Relaxed structures from a DFT study of one CO2 molecule in densified amorphous SiO2

They can include metastable forms, forms that only their symmetry keeps from distorting, and reference structures, such as a clean host or a free molecule. Many lattices were held, and may come from another functional. Learned potentials proposed many of the starting structures, and made any amorphous part.

A cell of the film with one added CO2 (1 C, 82 O and 40 Si atoms), relaxed in r2SCAN+rVV10:
123
Lattice="11.391 0.0781 -0.3964 0.078 11.807 0.0343 -0.3978 0.0346 11.3801" pbc="T T T"
Si 10.859 3.801 -0.185
Si 7.011 1.093 -0.091
Si 2.282 4.784 0.145
O 3.007 8.948 0.143
Si 4.143 0.899 0.154
O 7.665 5.242 0.244
O 11.147 2.271 0.289
Si 6.564 4.043 0.25
O 7.299 2.603 0.439
Si 10.63 10.68 0.398
Si 4.44 9.638 0.544
O 0.845 10.38 0.725
O 4.003 11.19 0.671
O 2.3 6.229 0.909
O 9.857 9.389 0.98
O 7.157 11.759 1.103
O 2.776 3.712 1.229
O 10.411 4.592 1.172
O 10.142 0.096 1.337
O 5.432 4.183 1.409
O 4.386 1.771 1.501
Si 10.746 1.548 1.687
Si 4.166 3.31 1.939
O 5.045 8.997 1.901
O 8.796 7.391 2.248
O 6.32 6.645 2.407
Si 9.27 8.926 2.413
O 9.67 2.475 2.47
Si 2.322 6.742 2.462
Si 9.772 4.093 2.585
O 1.293 7.999 2.612
Si 7.143 11.29 2.65
O 8.326 4.79 2.761
O 8.017 9.907 2.821
Si 5.262 7.768 2.928
O 0.633 1.285 3.044
Si 7.818 6.312 2.953
O 3.8 7.116 2.994
O 5.618 11.156 3.22
O 2.994 0.307 3.393
O 7.768 0.704 3.415
O 1.991 5.494 3.448
O 3.945 3.583 3.511
O 10.493 8.907 3.497
O 1.001 10.536 3.746
Si 0.724 8.937 3.835
Si 1.468 0.247 3.943
O 10.7 4.458 3.86
Si 4.298 11.343 4.138
Si 2.891 4.488 4.365
O 5.842 8.206 4.401
O 7.839 6.535 4.555
O 3.635 9.945 4.672
Si 8.01 0.775 4.997
O 1.768 3.541 5.035
O 1.56 8.369 5.124
O 9.498 0.28 5.357
O 4.59 0.41 5.416
O 1.415 0.689 5.508
Si 0.248 3.894 5.48
O 3.746 5.26 5.497
Si 6.819 7.403 5.453
O 7.653 2.22 5.637
O 7.136 11.451 5.71
O 11.062 2.609 5.751
Si 2.786 9.165 5.821
O 10.03 7.123 6.338
O 5.708 3.772 6.442
O 5.961 6.401 6.372
O 7.715 8.38 6.403
O 10.003 9.759 6.55
Si 5.786 11.79 6.535
O 0.363 5.085 6.579
Si 4.931 5.184 6.594
O 3.91 8.293 6.638
Si 0.617 1.361 6.761
Si 9.93 11.346 6.794
Si 6.73 2.626 6.923
O 2.059 10.107 6.938
Si 9.246 8.392 6.962
Si 10.649 5.846 7.124
O 5.388 10.435 7.266
O 5.975 1.274 7.435
O 9.53 4.711 7.429
O -0.131 0.144 7.541
Si 4.726 9.079 7.81
O 8.838 11.677 7.948
O 1.419 2.086 7.988
O 4.323 5.28 8.098
O 7.613 3.141 8.164
O 3.038 0.183 8.365
Si 2.44 10.523 8.458
O 3.784 2.789 8.65
O 5.819 8.248 8.63
O 9.38 8.276 8.594
Si 8.58 4.313 8.669
Si 2.676 1.654 8.915
O 3.631 9.535 8.903
O -0.215 6.311 8.959
O 7.726 5.64 9.094
O 2.397 7.218 9.22
Si 4.089 4.231 9.305
O 7.398 10.114 9.547
Si 8.43 11.339 9.471
Si 10.421 7.438 9.555
O 1.313 10.345 9.595
C 3.328 7.11 9.912
O 9.386 3.813 9.987
Si 6.428 8.917 9.992
O 7.696 0.821 10.143
O 5.417 4.108 10.2
O 2.843 4.71 10.226
O 9.784 10.96 10.255
O 2.55 1.486 10.552
Si 7.91 6.332 10.563
O 4.268 6.977 10.598
O 5.117 1.042 10.665
O 9.512 6.663 10.669
O 0.14 8.258 10.684
O 7.161 7.733 10.775
O 5.282 9.57 10.908
O 0.408 4.445 11.029
Si 1.157 9.484 10.972

A cell of the film with one added CO2 (1 C, 82 O and 40 Si atoms), relaxed in r2SCAN+rVV10:
123
Lattice="11.391 0.0781 -0.3964 0.078 11.807 0.0343 -0.3978 0.0346 11.3801" pbc="T T T"
Si 10.945 3.847 -0.215
Si 6.961 1.081 -0.096
Si 2.274 4.987 0.05
Si 4.087 0.857 0.132
O 3.017 8.882 0.113
Si 6.527 4.079 0.183
O 7.692 5.215 0.23
O 11.281 2.33 0.273
O 7.223 2.622 0.339
Si 10.678 10.695 0.379
Si 4.418 9.591 0.551
O 0.886 10.374 0.706
O 3.991 11.147 0.665
O 2.783 3.793 0.992
O 2.214 6.322 0.961
O 9.905 9.422 0.982
O 10.522 4.638 1.152
O 7.12 11.809 1.151
O 10.205 0.147 1.272
O 5.389 4.209 1.342
O 4.275 1.781 1.441
Si 10.809 1.591 1.641
Si 4.083 3.337 1.802
O 4.994 9.001 1.943
O 8.875 7.379 2.144
O 9.688 2.513 2.374
O 6.371 6.706 2.366
Si 9.282 8.921 2.38
Si 9.834 4.126 2.535
Si 2.297 6.789 2.512
O 8.401 4.843 2.708
O 1.313 8.075 2.665
O 7.963 9.824 2.745
Si 7.15 11.252 2.667
Si 7.874 6.363 2.902
Si 5.264 7.757 2.939
O 0.659 1.326 3.047
O 3.818 7.056 2.995
O 6.235 2.418 3.277
O 5.635 11.159 3.269
O 3.013 0.313 3.441
O 3.779 3.609 3.36
O 7.915 0.525 3.485
O 1.92 5.559 3.505
O 10.464 8.936 3.511
C 6.285 3.471 3.771
O 0.973 10.581 3.76
O 10.712 4.434 3.853
Si 0.695 8.987 3.875
Si 1.474 0.276 3.956
O 6.307 4.534 4.245
Si 4.307 11.326 4.179
Si 2.845 4.505 4.336
O 5.82 8.174 4.424
O 7.945 6.68 4.485
O 3.634 9.916 4.674
O 1.764 3.535 5.039
Si 8.009 0.677 5.072
O 1.504 8.418 5.179
O 3.808 5.188 5.432
Si 6.855 7.395 5.435
O 9.512 0.272 5.452
O 4.596 0.353 5.487
O 1.4 0.702 5.52
Si 0.246 3.879 5.484
O 7.585 2.127 5.696
O 11.049 2.607 5.771
Si 2.776 9.172 5.84
O 7.126 11.363 5.785
O 6.051 6.315 6.321
O 10.004 7.101 6.335
O 7.703 8.376 6.427
O 5.65 3.676 6.636
O 0.369 5.088 6.56
Si 4.961 5.151 6.566
O 3.856 8.234 6.644
O 10.029 9.735 6.588
Si 5.773 11.697 6.614
Si 0.602 1.353 6.777
O 2.108 10.17 6.942
Si 9.956 11.318 6.864
Si 6.712 2.534 7.029
Si 9.239 8.376 6.969
Si 10.662 5.842 7.114
O 5.344 10.339 7.325
O 9.573 4.685 7.449
O 5.972 1.172 7.538
O -0.111 0.135 7.593
Si 4.662 8.972 7.854
O 1.427 2.078 7.978
O 4.277 5.393 8.012
O 8.83 11.639 7.983
O 7.674 3.065 8.202
O 3.103 0.209 8.399
Si 2.474 10.553 8.476
O 9.367 8.25 8.599
Si 8.619 4.27 8.68
O 5.764 8.147 8.672
O 3.653 2.945 8.795
Si 2.665 1.683 8.94
O -0.157 6.35 8.914
O 3.551 9.438 8.926
O 7.756 5.596 9.085
Si 4.018 4.446 9.285
Si 10.445 7.433 9.533
O 7.369 10.064 9.549
Si 8.408 11.288 9.497
O 1.331 10.389 9.603
O 9.423 3.794 10.004
Si 6.414 8.853 9.993
O 7.667 0.761 10.174
O 5.371 4.284 10.152
O 2.864 5.169 10.164
O 9.785 10.922 10.244
Si 7.947 6.298 10.547
O 2.479 1.425 10.552
O 9.549 6.64 10.642
O 0.173 8.258 10.635
O 5.071 0.998 10.653
O 7.179 7.686 10.767
O 0.424 4.556 10.918
Si 1.191 9.475 10.95
O 5.264 9.458 10.933

A cell of the film with one added CO2 (1 C, 82 O and 40 Si atoms), relaxed in r2SCAN+rVV10:
123
Lattice="11.391 0.0781 -0.3964 0.078 11.807 0.0343 -0.3978 0.0346 11.3801" pbc="T T T"
Si 10.904 3.843 -0.191
Si 7.007 1.078 -0.106
Si 4.136 0.893 0.15
Si 6.567 4.026 0.247
Si 2.327 4.837 0.167
O 2.996 8.927 0.173
O 11.201 2.312 0.274
O 7.677 5.216 0.268
O 7.299 2.587 0.419
Si 10.631 10.681 0.374
Si 4.418 9.621 0.55
O 0.837 10.349 0.698
O 4.005 11.181 0.662
O 2.371 6.259 0.952
O 9.833 9.412 0.973
O 7.159 11.758 1.098
O 2.769 3.724 1.24
O 10.425 4.62 1.163
O 10.167 0.124 1.286
O 5.429 4.168 1.398
O 4.379 1.769 1.494
Si 10.763 1.574 1.652
Si 4.157 3.305 1.937
O 5.057 9.004 1.905
O 8.775 7.417 2.254
O 9.658 2.488 2.413
O 6.304 6.644 2.429
Si 9.259 8.95 2.413
Si 2.335 6.765 2.498
Si 9.773 4.102 2.562
O 1.278 8.004 2.596
Si 7.143 11.315 2.652
O 8.336 4.808 2.762
O 8.014 9.934 2.834
O 0.625 1.321 3.042
Si 7.813 6.324 2.96
Si 5.265 7.79 2.951
O 3.794 7.166 3.065
O 5.614 11.198 3.213
O 2.997 0.358 3.392
O 7.766 0.73 3.421
O 3.944 3.579 3.512
O 1.999 5.508 3.471
O 10.493 8.937 3.483
O 0.998 10.568 3.68
O 10.704 4.43 3.843
Si 0.723 8.971 3.8
Si 1.465 0.269 3.922
Si 4.295 11.378 4.13
Si 2.891 4.482 4.372
O 5.873 8.239 4.406
O 7.844 6.542 4.563
O 3.636 9.971 4.62
Si 8.004 0.775 5.005
O 1.765 3.533 5.039
O 1.572 8.424 5.078
O 9.486 0.252 5.356
O 4.572 0.404 5.44
O 1.406 0.669 5.497
Si 0.234 3.857 5.469
O 3.756 5.24 5.503
Si 6.825 7.414 5.458
O 7.668 2.215 5.67
O 11.051 2.569 5.733
O 7.114 11.456 5.702
Si 2.805 9.196 5.785
O 10.016 7.106 6.338
O 5.961 6.408 6.366
O 7.716 8.388 6.413
O 5.733 3.781 6.475
O 10.025 9.736 6.549
O 0.307 5.02 6.59
Si 4.941 5.186 6.598
O 3.974 8.345 6.565
Si 5.778 11.79 6.551
Si 0.613 1.334 6.754
Si 9.924 11.322 6.791
O 2.089 10.142 6.908
Si 6.739 2.621 6.952
Si 9.248 8.383 6.962
Si 10.596 5.809 7.112
O 5.413 10.453 7.33
O 5.966 1.276 7.447
O 9.458 4.691 7.392
O 1.738 7.119 7.4
O -0.144 0.13 7.546
Si 4.737 9.073 7.802
O 8.81 11.626 7.934
O 1.431 2.059 7.971
O 4.309 5.303 8.093
O 7.607 3.11 8.216
O 3.062 0.173 8.399
Si 2.449 10.52 8.445
C 2.148 7.105 8.493
O 11.095 6.322 8.582
O 5.806 8.213 8.628
O 9.367 8.266 8.595
O 3.773 2.815 8.667
Si 8.573 4.3 8.681
Si 2.685 1.656 8.919
O 3.592 9.471 8.863
O 7.728 5.629 9.114
Si 4.104 4.261 9.314
Si 8.414 11.303 9.464
O 2.55 7.136 9.583
Si 10.387 7.418 9.565
O 7.387 10.076 9.584
O 1.318 10.306 9.576
O 9.435 3.838 9.975
Si 6.401 8.88 9.993
O 7.685 0.792 10.126
O 5.452 4.138 10.182
O 9.783 10.94 10.228
O 2.909 4.743 10.276
O 2.543 1.487 10.555
Si 7.895 6.314 10.585
O 0.15 8.22 10.646
O 5.109 1.033 10.658
O 9.484 6.688 10.704
O 7.095 7.686 10.795
O 5.226 9.498 10.886
O 0.444 4.522 11.041
Si 1.165 9.446 10.961

A cell of the film with one added CO2 (1 C, 82 O and 40 Si atoms), relaxed in r2SCAN+rVV10:
123
Lattice="11.391 0.0781 -0.3964 0.078 11.807 0.0343 -0.3978 0.0346 11.3801" pbc="T T T"
Si 7.064 1.086 -0.135
Si 10.869 4.027 -0.103
Si 4.187 0.888 0.138
Si 2.342 4.981 0.112
O 3.016 8.917 0.132
Si 6.587 4.064 0.245
O 11.197 2.498 0.337
O 7.353 2.628 0.293
O 7.677 5.274 0.267
Si 10.645 10.669 0.381
Si 4.43 9.611 0.534
O 4.036 11.176 0.644
O 0.852 10.355 0.679
O 2.927 3.812 1.046
O 2.398 6.349 0.981
O 9.915 9.434 1.101
O 7.199 11.819 1.124
O 10.172 0.209 1.15
O 10.415 4.755 1.278
O 4.398 1.77 1.479
O 5.556 4.128 1.494
Si 10.762 1.63 1.629
Si 4.204 3.319 1.889
O 5.045 8.982 1.894
O 8.717 7.436 2.216
O 9.668 2.52 2.44
O 6.253 6.634 2.465
Si 2.32 6.793 2.539
Si 9.239 8.944 2.473
Si 9.751 4.135 2.631
O 1.23 7.994 2.667
Si 7.138 11.34 2.669
O 8.293 4.808 2.79
Si 7.781 6.333 2.949
O 8.014 9.964 2.859
O 0.634 1.286 2.985
Si 5.24 7.804 2.982
O 3.757 7.216 3.148
O 5.609 11.163 3.205
O 2.993 0.253 3.317
O 3.883 3.553 3.449
O 7.706 0.756 3.483
O 1.985 5.493 3.451
O 10.429 8.866 3.59
O 0.922 10.532 3.686
Si 1.463 0.218 3.852
O 10.656 4.446 3.933
Si 0.653 8.938 3.872
Si 4.283 11.319 4.117
Si 2.88 4.464 4.344
O 5.88 8.269 4.421
O 7.88 6.596 4.54
O 3.618 9.909 4.614
O 1.757 3.527 5.023
Si 7.971 0.75 5.066
O 1.495 8.416 5.17
O 9.462 0.212 5.337
O 4.549 0.352 5.428
O 1.473 0.651 5.413
Si 6.842 7.423 5.449
Si 0.242 3.842 5.502
O 3.769 5.205 5.464
O 11.098 2.518 5.716
O 7.678 2.174 5.779
Si 2.783 9.169 5.797
O 7.093 11.42 5.767
O 5.984 6.37 6.303
O 10.026 7.055 6.324
O 7.726 8.37 6.433
O 5.704 3.732 6.475
O 10.057 9.678 6.477
O 0.348 4.986 6.646
Si 4.951 5.166 6.564
O 3.869 8.221 6.577
Si 5.722 11.727 6.576
Si 0.681 1.273 6.676
Si 9.965 11.257 6.736
Si 9.273 8.345 6.937
O 2.157 10.181 6.912
Si 6.7 2.589 7.021
Si 10.619 5.787 7.14
O 5.307 10.35 7.278
O -0.068 0.031 7.417
O 5.912 1.225 7.478
O 9.456 4.705 7.458
Si 4.666 8.951 7.796
O 1.53 1.947 7.898
O 8.914 11.555 7.939
O 4.351 5.356 8.053
O 7.524 3.154 8.293
O 10.175 2.22 8.392
O 3.181 0.127 8.471
Si 2.499 10.495 8.467
O 5.763 8.126 8.62
O 9.415 8.27 8.569
O 3.726 2.918 8.708
Si 8.533 4.333 8.727
Si 2.767 1.637 8.911
O 3.543 9.343 8.885
O -0.212 6.279 8.951
C 10.808 1.551 9.11
O 7.684 5.682 9.105
Si 4.037 4.399 9.306
O 7.288 10.073 9.422
Si 8.408 11.211 9.432
Si 10.441 7.428 9.538
O 1.331 10.313 9.56
Si 6.375 8.862 9.941
O 7.747 0.729 10.115
O 9.353 4.01 10.103
O 2.815 5.075 10.131
O 0.055 0.797 10.202
O 5.32 4.248 10.272
O 9.692 10.714 10.254
O 2.614 1.505 10.545
O 5.163 1.019 10.646
Si 7.914 6.356 10.572
O 0.205 8.204 10.642
O 9.512 6.711 10.672
O 7.15 7.749 10.781
Si 1.183 9.456 10.942
O 5.236 9.491 10.869
O 0.422 4.658 11.104

A cell of the film with one added CO2 (1 C, 82 O and 40 Si atoms), relaxed in r2SCAN+rVV10:
123
Lattice="11.391 0.0781 -0.3964 0.078 11.807 0.0343 -0.3978 0.0346 11.3801" pbc="T T T"
Si 11.072 3.861 -0.157
Si 7.002 1.056 -0.125
Si 2.382 4.986 0.087
Si 4.145 0.872 0.155
Si 6.617 4.027 0.222
O 7.761 5.182 0.241
O 3.013 8.908 0.165
O 7.331 2.575 0.325
Si 10.685 10.78 0.371
Si 4.441 9.585 0.56
O 4.051 11.15 0.647
O 0.893 10.444 0.735
O 0.052 2.292 0.767
O 2.955 3.818 1.026
O 2.258 6.311 1.007
O 9.902 9.54 1.016
O 7.114 11.793 1.135
O 10.18 0.249 1.228
O 10.693 4.715 1.183
O 5.554 4.137 1.441
O 4.386 1.754 1.491
Si 10.828 1.647 1.684
Si 4.221 3.314 1.875
O 8.79 7.537 2.039
O 5.02 9.009 1.956
O 9.714 2.621 2.359
O 6.341 6.698 2.39
Si 9.267 9.032 2.399
Si 9.951 4.224 2.54
Si 2.314 6.753 2.567
O 8.55 5.006 2.68
O 1.282 8.003 2.726
Si 7.09 11.327 2.679
Si 7.893 6.471 2.832
O 7.994 9.964 2.841
Si 5.259 7.778 2.972
O 3.81 7.107 3.063
O 0.596 1.308 3.16
O 5.575 11.169 3.262
O 3.878 3.521 3.426
O 2.974 0.3 3.457
O 7.702 0.715 3.5
O 2.022 5.485 3.538
O 10.44 8.919 3.531
O 0.953 10.549 3.78
O 10.847 4.463 3.855
Si 0.672 8.955 3.908
Si 1.447 0.243 4.005
O 6.55 3.984 4.117
Si 4.269 11.325 4.205
Si 2.94 4.428 4.38
O 7.974 6.817 4.409
O 5.817 8.212 4.453
C 7.519 4.159 4.747
O 3.605 9.911 4.707
Si 7.947 0.606 5.082
O 1.84 3.491 5.102
O 1.471 8.414 5.229
O 9.448 0.098 5.347
O 8.464 4.369 5.397
Si 6.881 7.427 5.425
O 4.562 0.347 5.519
Si 0.318 3.87 5.513
O 3.902 5.111 5.478
O 1.413 0.653 5.572
O 7.613 1.985 5.843
O 11.079 2.596 5.768
O 7.054 11.285 5.765
Si 2.753 9.162 5.876
O 6.138 6.245 6.239
O 9.943 6.955 6.421
O 7.719 8.359 6.467
O 0.439 5.07 6.602
Si 5.051 5.105 6.607
O 10.087 9.629 6.564
Si 5.736 11.663 6.639
O 5.775 3.652 6.734
O 3.828 8.202 6.666
Si 0.592 1.326 6.802
Si 9.935 11.217 6.796
Si 9.26 8.302 6.997
O 2.113 10.166 6.99
Si 6.761 2.449 7.153
Si 10.749 5.783 7.207
O 5.303 10.306 7.348
O -0.188 0.115 7.556
O 5.957 1.105 7.607
O 9.818 4.55 7.682
Si 4.636 8.934 7.877
O 8.801 11.508 7.922
O 1.405 2.012 8.035
O 4.397 5.389 8.057
O 7.775 2.962 8.295
O 3.133 0.201 8.457
Si 2.492 10.549 8.52
O 9.401 8.244 8.629
O 5.753 8.103 8.664
O 3.633 2.968 8.793
Si 8.723 4.166 8.784
O -0.044 6.421 8.939
Si 2.677 1.681 8.978
O 3.54 9.402 8.965
O 7.83 5.502 9.09
Si 4.081 4.439 9.321
Si 8.42 11.22 9.462
Si 10.496 7.449 9.561
O 7.388 9.997 9.565
O 1.341 10.415 9.642
Si 6.42 8.791 9.988
O 7.672 0.696 10.127
O 9.47 3.737 10.158
O 5.407 4.209 10.212
O 2.958 5.214 10.195
O 9.814 10.931 10.218
Si 8.003 6.247 10.535
O 5.103 1.028 10.639
O 2.524 1.457 10.6
O 9.598 6.612 10.638
O 7.195 7.612 10.725
O 0.168 8.302 10.709
O 0.547 4.525 10.921
O 5.276 9.387 10.939
Si 1.194 9.516 10.998

A cell of the film with one added CO2 (1 C, 82 O and 40 Si atoms), relaxed in r2SCAN+rVV10:
123
Lattice="11.391 0.0781 -0.3964 0.078 11.807 0.0343 -0.3978 0.0346 11.3801" pbc="T T T"
Si 10.82 3.802 -0.272
Si 6.983 1.124 -0.124
Si 2.219 4.924 0.044
Si 4.106 0.907 0.161
O 11.12 2.276 0.22
Si 6.555 4.115 0.237
O 3.011 8.932 0.153
O 7.282 2.66 0.315
O 7.678 5.297 0.324
Si 10.654 10.692 0.413
Si 4.435 9.636 0.538
O 0.868 10.408 0.728
O 4.01 11.191 0.683
O 2.116 6.315 0.874
O 9.905 9.391 0.994
O 2.854 3.849 1.06
O 10.414 4.609 1.085
O 7.141 11.822 1.106
O 10.163 0.113 1.345
O 4.323 1.816 1.485
O 5.493 4.19 1.453
Si 10.79 1.567 1.647
Si 4.159 3.375 1.872
O 5.111 8.972 1.856
O 8.81 7.392 2.188
O 6.347 6.617 2.413
Si 2.276 6.8 2.413
Si 9.271 8.924 2.4
O 9.742 2.5 2.459
Si 9.871 4.121 2.54
O 1.269 8.054 2.633
Si 7.118 11.274 2.628
O 8.435 4.808 2.793
O 8.009 9.905 2.773
Si 7.863 6.31 2.932
O 3.796 7.122 2.858
Si 5.274 7.741 2.9
O 0.721 1.294 2.955
O 5.617 11.072 3.224
O 3.049 0.199 3.289
O 3.922 3.655 3.436
O 1.987 5.556 3.41
O 7.664 0.664 3.479
O 10.453 8.906 3.526
O 10.949 4.492 3.691
O 0.952 10.546 3.703
Si 1.529 0.214 3.84
Si 0.681 8.956 3.86
Si 4.3 11.258 4.135
Si 2.97 4.629 4.311
O 5.808 8.14 4.406
O 7.902 6.589 4.522
O 3.622 9.865 4.66
Si 7.803 0.688 5.071
O 1.952 3.712 5.144
O 1.495 8.4 5.166
O 3.857 5.488 5.348
O 4.547 0.314 5.436
O 9.347 0.387 5.401
O 1.613 0.605 5.412
O 9.085 3.716 5.415
Si 0.377 3.922 5.389
Si 6.845 7.382 5.44
O 7.248 2.073 5.689
O -0.053 2.426 5.841
Si 2.769 9.14 5.841
O 7.036 11.321 5.846
C 9.383 3.054 6.33
O 10.101 7.2 6.274
O 5.404 3.696 6.437
O 6.086 6.316 6.383
O 7.716 8.38 6.388
O 9.972 9.814 6.454
Si 0.779 1.279 6.626
O 0.209 4.964 6.621
Si 4.901 5.236 6.556
O 3.854 8.199 6.642
Si 5.662 11.693 6.638
Si 9.922 11.394 6.757
Si 9.262 8.439 6.899
Si 6.427 2.59 6.997
O 2.119 10.144 6.951
Si 10.617 5.925 7.131
O 9.621 2.438 7.299
O -0.077 0.112 7.36
O 5.235 10.343 7.367
O 5.775 1.198 7.562
O 9.348 5.044 7.605
O 1.52 1.996 7.886
Si 4.625 8.933 7.878
O 4.259 5.391 8.033
O 8.895 11.661 7.974
O 7.336 3.322 8.127
O 3.138 0.146 8.464
O 9.408 8.318 8.532
Si 2.467 10.507 8.496
Si 8.378 4.413 8.724
O 5.774 8.163 8.688
O 3.702 2.922 8.783
Si 2.714 1.652 8.934
O -0.114 6.416 8.905
O 3.477 9.327 8.941
O 7.521 5.701 9.215
Si 4.003 4.431 9.307
Si 10.441 7.487 9.507
O 7.383 10.102 9.493
Si 8.429 11.323 9.471
O 1.311 10.41 9.617
O 9.266 3.83 9.963
Si 6.411 8.926 9.987
O 7.659 0.803 10.114
O 2.777 5.091 10.131
O 5.31 4.324 10.251
O 9.763 10.951 10.285
O 2.502 1.468 10.56
Si 7.89 6.402 10.631
O 9.504 6.696 10.59
O 5.077 1.065 10.666
O 0.147 8.301 10.66
O 0.381 4.428 10.924
O 7.155 7.81 10.863
O 5.237 9.589 10.852
Si 1.176 9.507 10.976

A cell of the film with one added CO2 (1 C, 82 O and 40 Si atoms), relaxed in r2SCAN+rVV10:
123
Lattice="11.6422 0.1301 0.0149 0.13 11.452 -0.1312 0.0149 -0.1336 11.8548" pbc="T T T"
O 8.4 1.81 -0.004
Si 2.763 4.278 -0.009
Si 9.244 6.006 0.134
O 0.336 7.15 0.226
Si 2.803 1.458 0.287
Si 11.321 3.611 0.278
O 7.673 5.685 0.333
O 10.287 11.377 0.463
O 4.066 0.495 0.574
O 3.154 5.693 0.69
Si 5.692 11.43 0.736
O 3.216 2.946 0.821
Si 6.733 4.513 0.976
Si 3.616 7.231 0.959
O 1.517 0.917 1.092
O 5.228 7.378 1.088
Si 6.347 8.533 1.314
Si 7.845 1.887 1.512
O 9.73 6.767 1.488
O 5.655 10.006 1.544
O 6.447 1.079 1.656
Si 11.316 7.046 1.715
O 7.689 3.46 1.759
O 11.225 3.299 1.87
Si 10.093 11.476 2.059
O 5.737 4.878 2.217
O 0.343 5.603 2.344
O 2.979 7.796 2.342
O 2.286 10.314 2.375
Si 1.328 0.229 2.525
O 9.001 1.307 2.482
O 7.225 8.084 2.596
O 11.553 11.522 2.718
O 11.511 8.209 2.799
O 9.368 10.22 2.763
Si 11.409 4.402 3.057
Si 2.782 9.091 3.3
O 1.828 1.256 3.674
Si 5.9 4.379 3.768
O 10.015 4.639 3.83
O 5.79 2.773 4.037
O 0.975 3.779 3.988
O 4.142 9.59 4.022
Si 7.631 7.938 4.16
O 7.361 4.776 4.312
O 8.832 6.875 4.421
Si 0.161 8.253 4.38
Si 9.381 10.183 4.398
O 1.684 8.797 4.456
O 11.009 2.069 4.573
Si 0.952 2.285 4.572
O 4.693 5.071 4.579
Si 8.834 5.274 4.722
O 8.069 9.357 4.795
O 5.413 0.296 4.882
O 10.72 9.449 4.932
O 9.139 0.233 5.112
O 6.399 7.494 5.081
Si 4.533 10.575 5.245
Si 5.457 1.86 5.327
O 11.724 7.029 5.296
O 2.274 5.513 5.579
Si 10.223 1.262 5.718
Si 3.839 5.73 5.761
O 4 7.35 5.8
O 4.027 2.287 5.948
O 3.222 11.305 5.877
O 1.524 2.184 6.061
Si 5.409 8.009 6.242
O 9.046 4.872 6.288
O 5.273 9.617 6.342
Si 1.052 6.194 6.383
O 11.377 0.417 6.46
Si 2.837 1.377 6.545
O 6.455 2.072 6.569
O 9.525 2.303 6.714
O 0.36 4.966 7.161
O 4.347 5.199 7.221
Si 9.145 3.707 7.426
O 1.553 7.25 7.507
O 9.823 7.698 7.604
O 0.627 9.648 7.621
O 5.826 7.327 7.661
Si 11.39 11.107 7.737
O 9.794 10.691 7.788
O 2.728 1.3 8.139
C 8.973 7.069 8.105
Si 6.775 2.16 8.153
O 7.795 3.41 8.253
Si 4.998 6.12 8.396
O 7.409 0.714 8.517
Si 1.279 8.491 8.504
O 10.188 4.082 8.595
Si 0.102 4.377 8.644
O 8.14 6.423 8.6
Si 8.625 11.069 8.853
O 0.316 0.5 8.974
O 0.994 3.085 9.008
Si 1.538 1.565 9.207
O 5.566 2.532 9.195
O 2.653 9.05 9.179
O 3.889 6.814 9.344
O 5.806 5.14 9.385
O 7.805 9.747 9.376
O 0.234 8.116 9.697
O 0.317 5.543 9.751
Si 3.778 8.268 10.042
O 5.228 9.001 10.009
O 9.479 0.275 10.057
Si 5.232 3.824 10.143
O 3.629 4.017 10.439
Si 6.674 9.536 10.53
O 2.3 1.364 10.616
Si 11.407 6.971 10.571
O 9.778 6.827 10.755
O 6.436 11.011 11.168
O 10.996 2.104 11.329
Si 9.811 0.995 11.414
O 5.953 3.702 11.598
O 3.227 8.047 11.553
O 1.156 3.949 11.726
O 10.14 4.518 11.798
O 7.188 8.56 11.753
